Relaxed surfaces of SrSb2O6 (P-31m)

Miller indices refer to the conventional cell with roughly a = 5.3 Å, c = 5.4 Å. A slab's termination, or an adsorbate's site, needn't be the most stable one. Unless it was free, the lattice is the bulk crystal's, which may come from another functional.

A (0001) slab (24 O, 8 Sb and 4 Sr atoms), relaxed in r2SCAN:
36
Lattice="5.291 0 0 0 9.1643 0 0 0 26.1931" pbc="T T F"
Sr 0.059 0 8.171
O 2.109 0 9.239
O 1.577 2.7 9.213
O 1.577 6.464 9.213
O 4.274 1.715 9.295
O 4.65 4.582 9.285
O 4.274 7.449 9.295
Sb 2.631 1.556 10.416
Sb 0.011 3.083 10.356
Sb 0.011 6.081 10.356
Sb 2.631 7.608 10.416
O 3.272 0 11.494
O 0.971 1.721 11.503
O 3.653 2.866 11.487
O 0.706 4.582 11.485
O 3.653 6.298 11.487
O 0.971 7.443 11.503
Sr 5.272 0 13.106
Sr 2.665 4.582 13.087
O 1.939 0 14.708
O 4.283 1.716 14.706
O 1.674 2.861 14.69
O 4.664 4.582 14.699
O 1.674 6.303 14.69
O 4.283 7.449 14.706
Sb 2.635 1.499 15.837
Sb 0.014 3.026 15.778
Sb 0.014 6.138 15.778
Sb 2.635 7.666 15.837
O 3.286 0 16.908
O 3.663 2.867 16.898
O 3.663 6.297 16.898
O 1.069 1.882 16.98
O 0.537 4.582 16.954
O 1.069 7.282 16.98
Sr 2.587 4.582 18.022

A (0001) slab with H added as an adsorbate (1 H, 24 O, 8 Sb and 4 Sr atoms, net moment 0.2 μB), relaxed in r2SCAN with the first 25 atoms held:
37
Lattice="5.291 0 0 0 9.1643 0 0 0 26.1931" pbc="T T F"
Sr 0.059 0 6.921
O 2.109 0 7.989
O 4.274 1.715 8.045
O 1.577 2.7 7.963
O 4.65 4.582 8.035
O 1.577 6.464 7.963
O 4.274 7.449 8.045
Sb 0.011 3.083 9.106
Sb 0.011 6.081 9.106
Sb 2.631 1.556 9.166
Sb 2.631 7.608 9.166
O 3.272 0 10.244
O 3.653 2.866 10.237
O 0.706 4.582 10.235
O 3.653 6.298 10.237
O 0.971 1.721 10.253
O 0.971 7.443 10.253
Sr 2.665 4.582 11.837
Sr 5.272 0 11.856
O 1.674 2.861 13.44
O 4.664 4.582 13.449
O 1.674 6.303 13.44
O 1.939 0 13.458
O 4.283 1.716 13.456
O 4.283 7.449 13.456
Sb 2.617 1.554 14.532
Sb 2.618 7.61 14.533
Sb 0.008 3.041 14.55
Sb 0.009 6.123 14.551
O 3.388 0.003 15.722
O 1.02 1.749 15.681
O 3.634 2.867 15.668
O 0.601 4.581 15.722
O 3.636 6.298 15.669
O 1.023 7.412 15.683
H 4.361 0.005 15.826
Sr 2.63 4.583 16.953

A (0001) slab with H added as an adsorbate (1 H, 24 O, 8 Sb and 4 Sr atoms, net moment 0.1 μB), relaxed in r2SCAN with the first 25 atoms held:
37
Lattice="5.291 0 0 0 9.1643 0 0 0 26.1931" pbc="T T F"
Sr 0.059 0 6.921
O 2.109 0 7.989
O 4.274 1.715 8.045
O 1.577 2.7 7.963
O 4.65 4.582 8.035
O 1.577 6.464 7.963
O 4.274 7.449 8.045
Sb 0.011 3.083 9.106
Sb 0.011 6.081 9.106
Sb 2.631 1.556 9.166
Sb 2.631 7.608 9.166
O 3.272 0 10.244
O 3.653 2.866 10.237
O 0.706 4.582 10.235
O 3.653 6.298 10.237
O 0.971 1.721 10.253
O 0.971 7.443 10.253
Sr 2.665 4.582 11.837
Sr 5.272 0 11.856
O 1.674 2.861 13.44
O 4.664 4.582 13.449
O 1.674 6.303 13.44
O 1.939 0 13.458
O 4.283 1.716 13.456
O 4.283 7.449 13.456
Sb 2.668 1.485 14.535
Sb 5.265 3.077 14.513
Sb 0.028 6.148 14.546
Sb 2.651 7.65 14.582
O 3.336 0.01 15.638
O 3.58 2.875 15.658
O 0.599 4.56 15.728
O 3.665 6.292 15.664
O 1.056 7.366 15.718
O 0.969 1.68 15.783
H 0.49 0.845 15.962
Sr 2.638 4.646 16.944

A (0001) slab (24 O, 8 Sb and 4 Sr atoms), relaxed in HSE06+D4 with the first 25 atoms held:
36
Lattice="5.291 0 0 0 9.1643 0 0 0 26.1931" pbc="T T F"
Sr 0.059 0 6.921
O 2.109 0 7.989
O 4.274 1.715 8.045
O 1.577 2.7 7.963
O 4.65 4.582 8.035
O 1.577 6.464 7.963
O 4.274 7.449 8.045
Sb 0.011 3.083 9.106
Sb 0.011 6.081 9.106
Sb 2.631 1.556 9.166
Sb 2.631 7.608 9.166
O 3.272 0 10.244
O 3.653 2.866 10.237
O 0.706 4.582 10.235
O 3.653 6.298 10.237
O 0.971 1.721 10.253
O 0.971 7.443 10.253
Sr 2.665 4.582 11.837
Sr 5.272 0 11.856
O 1.674 2.861 13.44
O 4.664 4.582 13.449
O 1.674 6.303 13.44
O 1.939 0 13.458
O 4.283 1.716 13.456
O 4.283 7.449 13.456
Sb 0.015 3.026 14.512
Sb 0.015 6.138 14.512
Sb 2.634 1.499 14.572
Sb 2.634 7.666 14.572
O 3.279 0 15.631
O 3.664 2.866 15.621
O 3.664 6.298 15.621
O 1.07 1.884 15.701
O 0.542 4.582 15.674
O 1.07 7.28 15.701
Sr 2.589 4.582 16.724

A (0001) slab with H added as an adsorbate (1 H, 24 O, 8 Sb and 4 Sr atoms), relaxed in HSE06+D4 with the first 25 atoms held:
37
Lattice="5.291 0 0 0 9.1643 0 0 0 26.1931" pbc="T T F"
Sr 0.059 0 6.921
O 2.109 0 7.989
O 4.274 1.715 8.045
O 1.577 2.7 7.963
O 4.65 4.582 8.035
O 1.577 6.464 7.963
O 4.274 7.449 8.045
Sb 0.011 3.083 9.106
Sb 0.011 6.081 9.106
Sb 2.631 1.556 9.166
Sb 2.631 7.608 9.166
O 3.272 0 10.244
O 3.653 2.866 10.237
O 0.706 4.582 10.235
O 3.653 6.298 10.237
O 0.971 1.721 10.253
O 0.971 7.443 10.253
Sr 2.665 4.582 11.837
Sr 5.272 0 11.856
O 1.674 2.861 13.44
O 4.664 4.582 13.449
O 1.674 6.303 13.44
O 1.939 0 13.458
O 4.283 1.716 13.456
O 4.283 7.449 13.456
Sb 2.619 1.556 14.513
Sb 0.011 3.041 14.531
Sb 0.011 6.122 14.531
Sb 2.619 7.609 14.513
O 1.027 1.757 15.649
O 3.643 2.864 15.637
O 3.643 6.301 15.638
O 1.027 7.407 15.649
O 3.38 0 15.679
O 0.616 4.582 15.681
H 4.344 0 15.823
Sr 2.635 4.582 16.924
